Relaxed structures from a DFT study of SF6 adsorbed on Si(100)-(2×1), with one NH2 and one H on each dimer, and every NH2 on the same side of the row

They can include metastable forms and reference structures, such as a clean host or a free molecule. Learned potentials proposed many of the starting structures, and made any amorphous part.

A slab (F6H28N4SSi56), relaxed in r2SCAN+rVV10 with the first 32 atoms held:
95
Lattice="10.8715 0 0 0 10.8715 0 0 0 32" pbc="T T F"
H 0.806 0.806 5.006
H 6.239 0.804 5
H 1.912 1.912 5.006
H 7.35 1.914 5
H 3.524 3.524 5.006
H 8.957 3.522 5
H 4.63 4.63 5.006
H 10.068 4.632 5
H 0.804 6.239 5
H 6.242 6.242 5.006
H 7.348 7.348 5.006
H 1.914 7.35 5
H 3.522 8.957 5
H 8.959 8.959 5.006
H 4.632 10.068 5
H 10.066 10.066 5.006
Si 0 0 5.928
Si 5.436 0 5.928
Si 2.718 2.718 5.928
Si 8.154 2.718 5.928
Si 0 5.436 5.928
Si 5.436 5.436 5.928
Si 2.718 8.154 5.928
Si 8.154 8.154 5.928
Si 4.077 1.359 7.287
Si 9.513 1.359 7.287
Si 1.359 4.077 7.287
Si 6.795 4.077 7.287
Si 4.077 6.795 7.287
Si 9.513 6.795 7.287
Si 1.359 9.513 7.287
Si 6.795 9.513 7.287
Si 8.133 0.023 8.644
Si 5.458 2.697 8.643
Si 10.849 2.74 8.643
Si 8.175 5.414 8.644
Si 2.695 5.462 8.643
Si 0.023 8.132 8.644
Si 5.412 8.177 8.643
Si 2.74 10.848 8.644
Si 1.359 1.357 9.919
Si 4.079 4.082 9.918
Si 6.792 6.796 9.92
Si 9.515 9.514 9.922
Si 6.795 1.36 10.08
Si 9.513 4.077 10.08
Si 1.36 6.798 10.083
Si 4.075 9.51 10.083
Si 2.721 2.72 11.229
Si 5.438 5.436 11.243
Si 8.155 8.153 11.234
Si 0.007 10.867 11.244
Si 8.16 2.712 11.479
Si 0.006 5.431 11.477
Si 2.725 8.147 11.488
Si 5.443 10.864 11.476
Si 9.605 1.297 12.729
Si 4.01 1.432 12.709
Si 1.452 4.015 12.722
Si 6.728 4.146 12.724
Si 4.169 6.731 12.742
Si 9.442 6.863 12.716
Si 6.886 9.45 12.728
Si 1.294 9.58 12.738
Si 2.215 0.522 13.928
Si 4.931 3.219 13.931
Si 7.649 5.942 13.937
Si 10.356 8.657 13.934
Si 0.523 2.242 13.965
Si 3.242 4.944 13.973
Si 5.964 7.674 13.976
Si 8.676 10.391 13.969
H 2.617 0.19 15.328
H 5.307 2.832 15.33
H 8.036 5.564 15.335
H 10.705 8.259 15.333
N 8.375 0.007 15.616
N 0.227 2.729 15.614
N 2.927 5.402 15.626
N 5.671 8.175 15.621
H 7.87 0.876 15.739
H 10.597 3.599 15.739
H 5.158 9.04 15.732
H 2.39 6.249 15.754
H 10.688 2.023 16.214
H 2.534 4.673 16.21
H 5.263 7.474 16.229
H 7.963 10.173 16.215
F 2.49 8.557 16.351
F 1.026 9.867 17.402
F 1.091 7.687 17.849
S 2.14 8.861 17.86
F 3.198 10.027 17.866
F 3.261 7.849 18.313
F 1.798 9.158 19.365

A slab (F6H28N4SSi56), relaxed in r2SCAN+rVV10 with the first 32 atoms held:
95
Lattice="10.8715 0 0 0 10.8715 0 0 0 32" pbc="T T F"
H 0.806 0.806 5.006
H 6.239 0.804 5
H 1.912 1.912 5.006
H 7.35 1.914 5
H 3.524 3.524 5.006
H 8.957 3.522 5
H 4.63 4.63 5.006
H 10.068 4.632 5
H 0.804 6.239 5
H 6.242 6.242 5.006
H 7.348 7.348 5.006
H 1.914 7.35 5
H 3.522 8.957 5
H 8.959 8.959 5.006
H 4.632 10.068 5
H 10.066 10.066 5.006
Si 0 0 5.928
Si 5.436 0 5.928
Si 2.718 2.718 5.928
Si 8.154 2.718 5.928
Si 0 5.436 5.928
Si 5.436 5.436 5.928
Si 2.718 8.154 5.928
Si 8.154 8.154 5.928
Si 4.077 1.359 7.287
Si 9.513 1.359 7.287
Si 1.359 4.077 7.287
Si 6.795 4.077 7.287
Si 4.077 6.795 7.287
Si 9.513 6.795 7.287
Si 1.359 9.513 7.287
Si 6.795 9.513 7.287
Si 8.133 0.023 8.644
Si 5.458 2.697 8.643
Si 10.849 2.74 8.644
Si 8.175 5.414 8.644
Si 2.695 5.461 8.643
Si 0.024 8.132 8.644
Si 5.412 8.177 8.644
Si 2.741 10.848 8.643
Si 1.359 1.357 9.919
Si 4.079 4.082 9.919
Si 6.793 6.795 9.921
Si 9.516 9.514 9.921
Si 6.795 1.36 10.08
Si 9.512 4.077 10.08
Si 1.361 6.798 10.083
Si 4.075 9.51 10.083
Si 2.722 2.718 11.229
Si 5.437 5.438 11.245
Si 8.158 8.152 11.234
Si 0.008 10.867 11.244
Si 8.16 2.712 11.479
Si 0.007 5.431 11.476
Si 2.726 8.147 11.49
Si 5.443 10.864 11.476
Si 9.604 1.296 12.729
Si 4.01 1.431 12.712
Si 1.453 4.014 12.719
Si 6.728 4.145 12.724
Si 4.169 6.732 12.747
Si 9.445 6.864 12.718
Si 6.889 9.45 12.725
Si 1.294 9.581 12.738
Si 2.212 0.522 13.93
Si 4.931 3.219 13.933
Si 7.652 5.94 13.936
Si 10.358 8.659 13.938
Si 0.522 2.244 13.964
Si 3.24 4.942 13.973
Si 5.971 7.675 13.975
Si 8.676 10.392 13.969
H 2.609 0.187 15.332
H 5.306 2.834 15.332
H 8.036 5.564 15.335
H 10.713 8.266 15.338
N 8.37 0.008 15.616
N 0.222 2.734 15.611
N 2.915 5.392 15.626
N 5.697 8.179 15.622
H 7.87 0.879 15.737
H 10.593 3.605 15.733
H 5.191 9.048 15.738
H 2.364 6.231 15.751
H 10.681 2.031 16.213
H 2.526 4.658 16.206
H 5.293 7.483 16.237
H 7.952 10.175 16.213
F 2.546 8.521 16.294
F 1.17 9.786 17.504
S 2.316 8.766 17.836
F 3.372 9.934 17.805
F 1.268 7.59 17.86
F 3.467 7.741 18.164
F 2.09 9.005 19.373

A slab (F6H28N4SSi56), relaxed in r2SCAN+rVV10 with the first 32 atoms held:
95
Lattice="10.8715 0 0 0 10.8715 0 0 0 32" pbc="T T F"
H 0.806 0.806 5.006
H 6.239 0.804 5
H 1.912 1.912 5.006
H 7.35 1.914 5
H 3.524 3.524 5.006
H 8.957 3.522 5
H 4.63 4.63 5.006
H 10.068 4.632 5
H 0.804 6.239 5
H 6.242 6.242 5.006
H 7.348 7.348 5.006
H 1.914 7.35 5
H 3.522 8.957 5
H 8.959 8.959 5.006
H 4.632 10.068 5
H 10.066 10.066 5.006
Si 0 0 5.928
Si 5.436 0 5.928
Si 2.718 2.718 5.928
Si 8.154 2.718 5.928
Si 0 5.436 5.928
Si 5.436 5.436 5.928
Si 2.718 8.154 5.928
Si 8.154 8.154 5.928
Si 4.077 1.359 7.287
Si 9.513 1.359 7.287
Si 1.359 4.077 7.287
Si 6.795 4.077 7.287
Si 4.077 6.795 7.287
Si 9.513 6.795 7.287
Si 1.359 9.513 7.287
Si 6.795 9.513 7.287
Si 8.133 0.023 8.644
Si 5.459 2.697 8.643
Si 10.849 2.74 8.644
Si 8.175 5.413 8.644
Si 2.695 5.461 8.643
Si 0.024 8.132 8.644
Si 5.412 8.176 8.644
Si 2.741 10.847 8.643
Si 1.359 1.356 9.919
Si 4.079 4.082 9.919
Si 6.793 6.795 9.921
Si 9.516 9.514 9.921
Si 6.795 1.359 10.08
Si 9.513 4.077 10.08
Si 1.361 6.797 10.083
Si 4.075 9.51 10.084
Si 2.723 2.716 11.229
Si 5.437 5.436 11.245
Si 8.158 8.151 11.234
Si 0.008 10.866 11.244
Si 8.16 2.711 11.479
Si 0.007 5.43 11.476
Si 2.726 8.146 11.49
Si 5.443 10.863 11.477
Si 9.605 1.295 12.729
Si 4.01 1.429 12.713
Si 1.453 4.013 12.719
Si 6.729 4.144 12.724
Si 4.169 6.73 12.747
Si 9.445 6.862 12.718
Si 6.889 9.448 12.726
Si 1.294 9.579 12.738
Si 2.213 0.519 13.932
Si 4.932 3.217 13.933
Si 7.652 5.939 13.936
Si 10.359 8.656 13.938
Si 0.523 2.242 13.964
Si 3.241 4.94 13.972
Si 5.971 7.673 13.975
Si 8.677 10.39 13.97
H 2.608 0.182 15.333
H 5.307 2.833 15.332
H 8.036 5.562 15.335
H 10.715 8.264 15.338
N 8.374 0.006 15.617
N 0.221 2.733 15.611
N 2.916 5.391 15.625
N 5.695 8.176 15.622
H 7.87 0.876 15.738
H 10.594 3.605 15.732
H 5.191 9.046 15.739
H 2.366 6.231 15.75
H 10.677 2.031 16.212
H 2.526 4.657 16.205
H 5.288 7.479 16.235
H 7.96 10.172 16.216
F 2.543 8.511 16.313
F 1.143 9.746 17.528
F 3.341 9.924 17.838
F 1.272 7.549 17.867
S 2.303 8.741 17.856
F 3.467 7.73 18.182
F 2.067 8.964 19.394

A slab (F6H28N4SSi56), relaxed in r2SCAN+rVV10 with the first 32 atoms held:
95
Lattice="10.8715 0 0 0 10.8715 0 0 0 32" pbc="T T F"
H 0.806 0.806 5.006
H 6.239 0.804 5
H 1.912 1.912 5.006
H 7.35 1.914 5
H 3.524 3.524 5.006
H 8.957 3.522 5
H 4.63 4.63 5.006
H 10.068 4.632 5
H 0.804 6.239 5
H 6.242 6.242 5.006
H 7.348 7.348 5.006
H 1.914 7.35 5
H 3.522 8.957 5
H 8.959 8.959 5.006
H 4.632 10.068 5
H 10.066 10.066 5.006
Si 0 0 5.928
Si 5.436 0 5.928
Si 2.718 2.718 5.928
Si 8.154 2.718 5.928
Si 0 5.436 5.928
Si 5.436 5.436 5.928
Si 2.718 8.154 5.928
Si 8.154 8.154 5.928
Si 4.077 1.359 7.287
Si 9.513 1.359 7.287
Si 1.359 4.077 7.287
Si 6.795 4.077 7.287
Si 4.077 6.795 7.287
Si 9.513 6.795 7.287
Si 1.359 9.513 7.287
Si 6.795 9.513 7.287
Si 8.14 0.002 8.645
Si 5.455 2.711 8.638
Si 10.846 2.744 8.645
Si 8.173 5.415 8.65
Si 2.716 5.451 8.645
Si 0.007 8.139 8.64
Si 5.411 8.178 8.648
Si 2.738 10.851 8.64
Si 1.357 1.358 9.916
Si 6.791 6.798 9.933
Si 6.795 1.359 10.034
Si 4.109 4.096 9.957
Si 1.359 6.798 10.036
Si 9.494 9.485 9.962
Si 9.51 4.079 10.086
Si 4.07 9.517 10.08
Si 10.867 -0.001 11.241
Si 2.728 2.716 11.227
Si 5.472 5.466 11.309
Si 8.122 8.12 11.308
Si 5.438 0.033 11.442
Si 8.142 2.684 11.449
Si 0.029 5.454 11.447
Si 2.682 8.154 11.45
Si 9.598 1.299 12.724
Si 4.013 1.441 12.718
Si 1.44 4.005 12.694
Si 6.739 4.097 12.749
Si 4.074 6.728 12.721
Si 6.871 9.528 12.716
Si 1.274 9.584 12.727
Si 9.489 6.855 12.753
Si 2.208 0.517 13.919
Si 0.527 2.238 13.96
Si 4.91 3.231 13.957
H 9.494 4.094 13.992
Si 3.171 4.941 13.986
Si 8.436 5.152 13.985
Si 5.5 8.103 13.956
Si 10.364 8.672 13.974
Si 8.679 10.414 13.997
F 6.518 7.089 14.715
N 4.654 8.939 15.219
H 2.559 0.168 15.333
H 5.275 2.83 15.352
H 10.754 8.315 15.371
H 3.675 8.739 15.377
H 4.826 9.925 15.365
N 2.562 5.399 15.533
N 8.395 0.065 15.618
N 0.312 2.701 15.627
F 8.204 5.377 15.563
H 8.015 0.989 15.77
H 10.479 3.404 15.814
H 1.948 4.723 15.974
H 3.193 5.797 16.217
H 0.195 1.94 16.285
H 8.035 10.292 16.309
F 4.523 6.725 17.574
S 5.709 7.936 17.555
F 6.799 9.233 17.696
F 4.605 8.916 18.074
F 6.193 7.429 18.959

A slab (F6H28N4SSi56), relaxed in r2SCAN+rVV10 with the first 32 atoms held:
95
Lattice="10.8715 0 0 0 10.8715 0 0 0 32" pbc="T T F"
H 0.806 0.806 5.006
H 6.239 0.804 5
H 1.912 1.912 5.006
H 7.35 1.914 5
H 3.524 3.524 5.006
H 8.957 3.522 5
H 4.63 4.63 5.006
H 10.068 4.632 5
H 0.804 6.239 5
H 6.242 6.242 5.006
H 7.348 7.348 5.006
H 1.914 7.35 5
H 3.522 8.957 5
H 8.959 8.959 5.006
H 4.632 10.068 5
H 10.066 10.066 5.006
Si 0 0 5.928
Si 5.436 0 5.928
Si 2.718 2.718 5.928
Si 8.154 2.718 5.928
Si 0 5.436 5.928
Si 5.436 5.436 5.928
Si 2.718 8.154 5.928
Si 8.154 8.154 5.928
Si 4.077 1.359 7.287
Si 9.513 1.359 7.287
Si 1.359 4.077 7.287
Si 6.795 4.077 7.287
Si 4.077 6.795 7.287
Si 9.513 6.795 7.287
Si 1.359 9.513 7.287
Si 6.795 9.513 7.287
Si 8.127 0.025 8.644
Si -0.001 2.734 8.645
Si 5.452 2.696 8.649
Si 8.165 5.422 8.639
Si 2.693 5.459 8.649
Si 0.021 8.127 8.64
Si 5.422 8.158 8.645
Si 2.737 10.869 8.639
Si 4.068 4.075 9.935
Si 9.506 9.503 9.91
Si 1.393 1.384 9.961
Si 9.521 4.084 10.037
Si 6.782 6.77 9.958
Si 4.076 9.518 10.034
Si 6.786 1.359 10.085
Si 1.354 6.796 10.085
Si 8.147 8.153 11.248
Si 0.013 10.858 11.209
Si 2.744 2.759 11.329
Si 5.411 5.399 11.292
Si 8.181 2.737 11.432
Si 2.726 8.187 11.438
Si 10.843 5.433 11.465
Si 5.417 10.84 11.459
Si 9.588 1.276 12.661
Si 6.77 4.134 12.741
Si 4.164 6.802 12.693
Si 9.435 6.869 12.73
Si 6.879 9.459 12.736
Si 1.285 9.583 12.71
Si 4.014 1.387 12.763
Si 1.375 4.038 12.769
Si 0.469 2.188 13.941
Si 10.366 8.664 13.93
Si 2.192 0.485 13.964
H 6.772 1.379 13.995
Si 5.719 2.444 13.993
Si 2.791 5.449 14.001
Si 7.651 5.948 13.96
Si 5.961 7.682 13.984
Si 8.697 10.39 13.952
F 3.782 4.453 14.819
N 1.915 6.469 15.041
H 2.307 7.346 15.349
H 2.531 0.074 15.358
H 8.036 5.581 15.359
H 10.689 8.355 15.355
N 10.82 2.549 15.593
F 5.51 2.696 15.563
N 5.667 8.155 15.624
N 8.514 10.867 15.623
H 10.201 3.349 15.681
H 1.208 6.137 15.685
H 7.805 0.692 15.822
H 5.23 9.045 15.818
H 10.365 1.755 16.043
H 5.39 7.464 16.305
H 8.415 10.107 16.285
S 1.687 3.591 17.033
F 2.676 2.252 17.053
F 0.553 4.916 17.189
F 0.814 2.877 18.126
F 2.63 4.316 18.081

A slab (H28N4Si56), relaxed in r2SCAN+rVV10 with the first 32 atoms held:
88
Lattice="10.8715 0 0 0 10.8715 0 0 0 28" pbc="T T F"
H 0.806 0.806 5.006
H 6.239 0.804 5
H 1.912 1.912 5.006
H 7.35 1.914 5
H 3.524 3.524 5.006
H 8.957 3.522 5
H 4.63 4.63 5.006
H 10.068 4.632 5
H 0.804 6.239 5
H 6.242 6.242 5.006
H 7.348 7.348 5.006
H 1.914 7.35 5
H 3.522 8.957 5
H 8.959 8.959 5.006
H 4.632 10.068 5
H 10.066 10.066 5.006
Si 0 0 5.928
Si 5.436 0 5.928
Si 2.718 2.718 5.928
Si 8.154 2.718 5.928
Si 0 5.436 5.928
Si 5.436 5.436 5.928
Si 2.718 8.154 5.928
Si 8.154 8.154 5.928
Si 4.077 1.359 7.287
Si 9.513 1.359 7.287
Si 1.359 4.077 7.287
Si 6.795 4.077 7.287
Si 4.077 6.795 7.287
Si 9.513 6.795 7.287
Si 1.359 9.513 7.287
Si 6.795 9.513 7.287
Si 8.13 0.023 8.645
Si 5.459 2.692 8.642
Si 10.849 2.742 8.643
Si 8.176 5.416 8.644
Si 2.695 5.459 8.644
Si 0.019 8.133 8.644
Si 5.413 8.177 8.644
Si 2.742 10.849 8.643
Si 1.361 1.359 9.917
Si 4.078 4.074 9.915
Si 6.797 6.8 9.923
Si 9.509 9.511 9.925
Si 6.792 1.356 10.084
Si 9.512 4.078 10.079
Si 1.356 6.797 10.081
Si 4.08 9.515 10.082
Si 2.726 2.711 11.236
Si 5.445 5.426 11.23
Si 0.007 10.867 11.234
Si 8.148 8.159 11.253
Si 8.16 2.712 11.475
Si 0 5.434 11.48
Si 2.721 8.154 11.475
Si 5.445 10.859 11.49
Si 9.602 1.292 12.717
Si 4.011 1.426 12.725
Si 1.442 4.005 12.718
Si 6.725 4.138 12.722
Si 4.151 6.712 12.706
Si 9.442 6.866 12.731
Si 1.292 9.585 12.727
Si 6.872 9.44 12.763
Si 2.208 0.513 13.94
Si 4.919 3.233 13.928
Si 7.644 5.937 13.937
Si 10.372 8.658 13.942
Si 0.512 2.237 13.965
Si 3.205 4.957 13.96
Si 5.918 7.626 13.966
Si 8.69 10.387 13.969
H 2.585 0.134 15.34
H 5.303 2.855 15.328
H 8.016 5.563 15.342
H 10.737 8.293 15.347
N 2.689 5.499 15.521
N 8.458 0.028 15.624
N 0.19 2.76 15.598
N 5.367 7.868 15.61
H 10.558 3.635 15.683
H 4.608 8.526 15.734
H 7.801 0.781 15.782
H 2.213 4.827 16.11
H 3.362 6.035 16.054
H 10.616 2.071 16.194
H 6.07 8.04 16.316
H 8.313 10.18 16.319
